Relaxed structures from a DFT study of amorphous Al3Zr; melt-quenched

They can include metastable forms, forms that only their symmetry keeps from distorting, and reference structures, such as a clean host or a free molecule. Many lattices were held, and may come from another functional. Learned potentials proposed many of the starting structures, and made any amorphous part.

A cell of the glass (105 Al and 35 Zr atoms), relaxed in PBEsol with its volume free:
140
Lattice="13.5591 0 0 0 13.5591 0 0 0 13.5591" pbc="T T T"
Al 10.72 2.145 0.134
Al 10.624 6.671 0.056
Al 12.926 3.554 0.209
Al 5.278 9.6 0.634
Zr 0.346 10.793 0.718
Al 8.146 9.396 0.753
Al 2.198 0.437 0.97
Al 2.689 8.721 1.032
Al 6.331 4.752 1.073
Al 4.01 6.137 1.17
Al 4.817 0.49 1.276
Zr 12.829 0.616 1.252
Zr 3.765 3.191 1.254
Al 9.591 4.287 1.296
Al 12.988 8.043 1.322
Al 8.357 6.781 1.375
Al 11.245 11.485 1.548
Zr 3.408 11.565 1.545
Zr 9.422 0.315 1.669
Al 7.154 2.13 1.795
Zr 6.767 11.859 1.76
Al 12.058 5.485 1.9
Al 1.069 2.76 1.968
Zr 1.418 5.939 2.099
Al 5.993 7.464 2.414
Zr 10.442 8.629 2.526
Al 11.569 2.731 2.747
Al 0.763 12.421 2.862
Al 7.798 4.49 3.319
Al 7.618 9.49 3.35
Al 1.68 9.715 3.286
Al 9.17 11.602 3.261
Al 12.686 10.199 3.384
Al 3.503 7.626 3.542
Al 4.783 10.041 3.506
Zr 2.599 0.881 3.633
Al 5.149 2.103 3.582
Al 4.975 12.826 3.698
Al 11.419 13.237 3.727
Al 9.286 2.176 3.836
Zr 5.01 5.083 3.819
Al 12.61 7.175 3.803
Al 7.347 0.282 3.881
Al 2.414 3.829 3.871
Al 13.486 1.303 4.083
Al 13.436 4.663 4.094
Al 8.535 7.193 4.165
Zr 10.466 4.969 4.456
Al 2.759 11.788 4.508
Al 1.326 6.965 4.961
Al 10.762 10.72 5.076
Zr 5.922 8.17 5.316
Al 7.3 11.32 5.313
Al 10.859 8.017 5.479
Zr 0.039 11.956 5.542
Zr 7.095 2.683 5.555
Al 7.285 5.568 5.683
Al 4.036 3.132 5.801
Zr 9.382 13.324 5.771
Al 3.676 6.636 5.942
Al 4.258 0.517 5.966
Al 12.412 3.171 5.955
Zr 2.736 9.425 6.022
Al 13.368 9.088 6.115
Al 4.88 11.097 6.175
Al 12.005 0.621 6.384
Al 9.909 2.526 6.423
Al 8.56 8.985 6.422
Zr 1.421 1.589 6.453
Al 1.944 4.794 6.677
Zr 12.763 5.867 6.727
Al 2.475 12.271 7.15
Al 9.833 6.422 7.267
Zr 6.359 13.074 7.497
Zr 5.185 5.047 7.609
Al 1.41 7.434 7.735
Zr 11.569 11.01 7.737
Al 8.809 11.335 7.67
Al 8.008 4.198 7.834
Al 7.205 7.157 7.831
Al 5.675 2.294 7.962
Al 4.576 7.906 7.991
Al 0.203 13.112 8.085
Al 8.237 1.377 8.165
Al 11.98 8.08 8.207
Al 3.029 3.098 8.301
Al 0.147 3.483 8.314
Al 10.859 4.177 8.324
Zr 6.492 10.005 8.377
Al 10.34 13.405 8.606
Zr 0.801 10.209 8.671
Al 3.69 10.481 8.679
Al 3.856 0.535 8.951
Zr 9.341 8.77 9.281
Al 12.637 5.61 9.639
Al 11.657 2.049 9.663
Zr 2.076 5.34 9.873
Al 9.084 5.798 9.885
Al 2.684 8.328 9.932
Al 7.795 12.458 9.855
Zr 1.249 1.47 9.978
Al 2.13 12.295 10.054
Al 8.787 3.035 10.205
Al 6.295 4.12 10.163
Al 4.793 6.317 10.211
Al 11.881 9.688 10.168
Al 12.442 12.842 10.192
Al 7.032 7.729 10.332
Al 0.238 7.806 10.31
Al 5.189 11.988 10.283
Zr 6.432 1.239 10.505
Al 9.954 11.298 10.686
Al 3.69 2.901 10.848
Al 5.021 9.148 10.79
Al 11.079 7.215 11.018
Al 0.093 3.705 11.148
Zr 9.74 0.558 11.408
Al 0.179 10.737 11.457
Zr 10.763 4.212 11.788
Zr 7.34 10.315 11.795
Zr 3.631 0.324 11.978
Al 12.578 1.383 12
Zr 2.929 10.353 12.107
Al 8.771 7.927 12.177
Al 2.988 7.14 12.266
Al 4.594 4.824 12.423
Al 0.95 13.048 12.43
Al 8.107 5.274 12.494
Zr 13.187 6.088 12.529
Al 1.624 2.154 12.748
Al 0.755 8.556 12.749
Al 11.802 12.307 12.718
Al 8.241 2.546 12.814
Al 5.557 2.349 12.883
Zr 11.12 9.416 12.922
Zr 6.05 7.231 12.95
Al 5.239 11.892 12.978
Al 7.315 13.532 12.992
Al 1.976 4.714 13.096
Al 9.208 11.711 13.426

A cell of the glass (105 Al and 35 Zr atoms), relaxed in PBEsol with its volume free:
140
Lattice="13.5711 0 0 0 13.5711 0 0 0 13.5711" pbc="T T T"
Al 4.061 4.195 0.003
Al 8.645 0.657 0.2
Al 1.609 2.514 0.155
Zr 12.315 3.859 0.44
Al 9.805 9.237 0.535
Al 3.441 11.669 0.471
Al 6.165 2.124 0.604
Al 5.639 6.728 0.555
Al 2.531 7.266 0.615
Al 9.273 4.312 0.682
Al 6.08 11.426 0.837
Al 8.276 6.903 1.227
Al 13.451 6.175 1.385
Zr 4.443 9.231 1.438
Al 12.179 8.485 1.613
Zr 1.042 10.16 1.555
Al 9.98 11.598 1.618
Al 12.726 12.412 1.641
Zr 10.832 0.886 1.857
Al 4.878 13.529 1.929
Al 3.833 2.341 1.978
Zr 1.855 0.184 2.117
Zr 6.313 4.536 2.069
Al 7.674 9.785 2.093
Zr 2.109 4.605 2.166
Al 13.501 2.334 2.422
Al 8.449 2.461 2.398
Al 11.173 5.766 2.563
Al 4.202 6.598 2.844
Zr 7.687 13.092 3.01
Al 1.36 7.475 3.087
Al 3.068 11.289 3.219
Al 8.707 5.298 3.339
Zr 9.766 8.176 3.305
Al 6.061 2.014 3.435
Al 6.734 7.386 3.409
Al 12.072 10.268 3.389
Al 5.657 11.21 3.426
Al 10.936 3.177 3.687
Al 0.585 11.81 3.79
Al 4.279 4.063 4
Al 10.415 12.348 3.984
Al 2.074 2.46 4.078
Zr 13.368 4.665 4.131
Al 4.504 8.972 4.274
Zr 12.532 0.602 4.453
Al 12.258 7.856 4.489
Al 8.31 10.262 4.62
Zr 4.22 0.261 4.69
Al 9.599 1.17 4.693
Zr 1.299 9.415 5.112
Zr 7.961 3.402 5.232
Al 2.872 7.138 5.22
Al 1.554 0.188 5.33
Zr 10.685 5.487 5.361
Al 8.051 6.304 5.642
Zr 5.283 6.024 5.711
Al 6.823 0.726 5.76
Al 0.445 6.741 5.918
Al 3.077 11.579 5.94
Al 0.345 2.576 5.988
Al 8.617 12.406 6.012
Al 6.643 8.521 6.131
Zr 11.118 10.636 6.115
Al 5.113 2.951 6.245
Zr 2.369 4.561 6.209
Al 9.886 8.152 6.243
Zr 5.985 11.365 6.225
Al 0.17 11.748 6.341
Al 10.912 13.391 6.672
Zr 11.21 2.58 6.818
Al 4.065 9.169 6.839
Al 2.842 1.936 7.025
Al 13.066 4.725 7.141
Al 13.058 8.899 7.335
Al 13.169 0.566 7.371
Al 8.442 10.094 7.439
Al 4.78 0.184 7.515
Al 8.718 1.41 7.528
Al 6.718 4.584 7.494
Al 9.266 4.378 7.783
Al 10.996 6.468 7.956
Zr 2.118 7.578 8.013
Al 1.822 10.345 7.977
Al 7.146 12.689 8.431
Zr 1.904 13.113 8.393
Al 4.965 6.975 8.544
Zr 8.049 7.093 8.471
Al 12.524 11.471 8.62
Al 6.145 9.648 8.726
Al 9.923 12.102 8.702
Al 6.37 2.073 8.848
Zr 4.137 4.236 8.77
Al 4.312 11.505 8.774
Zr 0.803 2.509 8.873
Zr 10.659 9.143 8.938
Al 1.424 5.1 8.999
Al 11.963 4.155 9.442
Al 13.091 7.026 9.357
Al 3.504 1.577 9.748
Al 9.905 2.508 9.717
Al 3.58 9.152 9.921
Al 7.09 4.668 9.987
Zr 12.051 0.444 10.079
Al 0.545 9.294 10.145
Al 8.16 10.65 10.204
Al 5.459 13.567 10.414
Al 10.168 6.551 10.451
Zr 8.558 0.194 10.734
Al 6.516 7.982 10.731
Al 0.319 11.838 10.789
Zr 2.087 6.921 11.021
Al 10.869 11.162 10.991
Al 2.955 12.181 11.01
Al 1.287 0.786 11.142
Al 2.58 3.622 11.161
Al 4.832 5.665 11.276
Al 11.794 8.545 11.429
Zr 5.469 2.818 11.469
Al 13.286 2.97 11.494
Zr 5.432 10.86 11.591
Al 12.839 5.762 11.722
Al 9.081 8.595 11.665
Al 10.434 4.403 11.823
Al 8.189 2.957 11.961
Zr 7.809 5.921 12.291
Al 4.387 8.148 12.31
Al 10.69 1.884 12.382
Al 2.273 9.772 12.447
Al 6.397 13.471 12.798
Zr 3.691 0.762 12.894
Zr 8.409 11.389 12.947
Al 10.929 12.909 12.852
Al 0.202 8.105 13.03
Al 12.703 10.582 13.026
Al 1.39 5.068 13.056
Al 6.884 8.902 13.23
Al 1.151 12.508 13.21
Al 12.998 1.014 13.453
Zr 10.813 6.711 13.472

A cell of the glass (105 Al and 35 Zr atoms), relaxed in PBEsol with its volume free:
140
Lattice="13.551 0 0 0 13.551 0 0 0 13.551" pbc="T T T"
Al 0.026 12.815 0.379
Zr 11.499 8.828 0.484
Al 4.918 12.302 0.701
Al 0.499 7.456 0.804
Zr 6.023 3.915 0.95
Al 11 11.665 0.94
Al 9.179 13.518 0.924
Al 0.373 10.101 1.029
Al 6.701 1.083 1.113
Zr 1.112 2.006 1.064
Al 0.645 4.781 1.082
Al 3.17 9.527 1.053
Al 6.135 9.869 1.128
Al 11.574 1.118 1.191
Al 4.072 1.626 1.243
Al 9.105 4.837 1.191
Al 8.663 9.583 1.236
Al 11.682 5.964 1.521
Zr 3.204 6.397 1.512
Zr 6.845 7.057 1.694
Zr 2.121 11.97 2.263
Al 3.327 3.689 2.531
Zr 7.338 12.22 2.586
Zr 9.016 2.216 2.719
Al 12.127 3.181 2.702
Al 13.464 0.22 2.889
Zr 9.611 7.419 2.872
Al 4.613 10.736 3.061
Al 12.612 11.314 3.079
Al 4.769 13.363 3.128
Al 1.905 8.256 3.155
Al 12.483 8.532 3.176
Al 10.05 10.316 3.246
Al 7.64 4.655 3.322
Al 0.171 6.085 3.436
Al 4.692 7.983 3.362
Al 5.157 5.306 3.469
Zr 10.568 13.208 3.527
Zr 5.809 2.401 3.689
Al 1.023 3.641 3.739
Al 10.312 4.714 3.784
Zr 2.498 1.235 3.864
Zr 7.086 9.43 3.869
Al 0.866 10.134 4.473
Al 2.726 6.142 4.595
Al 7.192 6.795 4.707
Al 7.585 0.459 4.858
Al 13.22 1.725 4.922
Al 3.008 12.213 4.939
Al 11.36 6.993 5.041
Al 3.593 3.593 5.134
Al 10.662 2.192 5.209
Al 8.814 11.63 5.188
Al 5.927 11.662 5.152
Al 8.15 3.05 5.41
Al 9.213 8.492 5.47
Zr 3.53 9.567 5.459
Zr 0.239 12.612 5.469
Al 4.678 0.591 5.701
Zr 12.541 4.472 5.685
Zr 11.722 10.103 5.692
Zr 0.4 7.619 5.84
Al 4.888 7.199 6.116
Al 9.252 5.47 6.188
Al 11.103 13.055 6.195
Zr 5.915 4.665 6.36
Al 1.301 3.049 6.476
Al 2.268 0.694 6.699
Al 7.376 10.043 6.792
Al 6.333 1.902 7.001
Al 1.014 10.209 7.131
Al 4.267 11.634 7.294
Zr 9.053 1.006 7.359
Zr 2.652 5.312 7.383
Al 6.874 12.74 7.521
Al 3.802 2.765 7.603
Zr 7.589 7.302 7.581
Al 2.662 8.117 7.646
Zr 12.654 1.404 7.67
Al 10.686 3.505 7.754
Al 11.466 6.409 7.771
Al 9.477 11.626 7.792
Al 10.018 8.911 7.861
Al 12.492 11.84 7.924
Al 5.212 9.058 7.963
Al 7.897 3.626 8.175
Al 1.646 12.534 8.393
Al 13.505 4.154 8.461
Al 12.537 8.872 8.518
Al 0.545 6.814 8.637
Al 5.181 6.204 8.725
Zr 4.49 0.321 8.89
Al 9.284 5.5 9.196
Al 10.711 0.023 9.316
Zr 1.698 1.901 9.364
Al 5.411 3.567 9.5
Al 8.022 9.56 9.482
Al 7.081 1.356 9.629
Zr 3.137 10.294 9.623
Al 5.811 11.179 9.679
Al 0.367 10.722 9.919
Al 2.857 7.064 10.002
Al 10.961 10.831 9.955
Al 13.181 13.269 10.084
Al 2.861 4.337 10.176
Zr 9.615 2.517 10.312
Al 11.482 4.816 10.251
Zr 8.291 12.371 10.321
Al 12.475 2.29 10.439
Al 7.301 6.795 10.351
Zr 10.224 7.873 10.568
Al 5.157 8.408 10.572
Al 2.649 13.018 10.825
Al 0.248 5.526 10.874
Zr 0.223 8.425 11.402
Al 7.127 3.528 11.591
Al 5.565 13.164 11.57
Zr 4.909 5.586 11.713
Zr 3.838 2.003 11.783
Al 0.59 0.998 12.045
Al 1.194 3.42 12.047
Al 9.635 4.916 11.995
Al 7.949 0.836 12.133
Al 2.871 8.694 12.073
Zr 7.413 8.907 12.237
Al 4.854 10.52 12.213
Zr 10.969 13.536 12.151
Al 9.787 10.561 12.268
Al 12.517 10.959 12.263
Al 1.778 11.039 12.397
Al 2.091 6.22 12.465
Al 11.942 6.454 12.501
Al 7.356 5.901 12.817
Zr 12.012 3.521 13.127
Al 7.498 11.761 13.163
Al 9.409 2.481 13.373
Al 4.967 7.894 13.38
Al 2.667 13.443 13.418
Al 3.287 4.038 13.533
Al 9.392 7.232 13.529
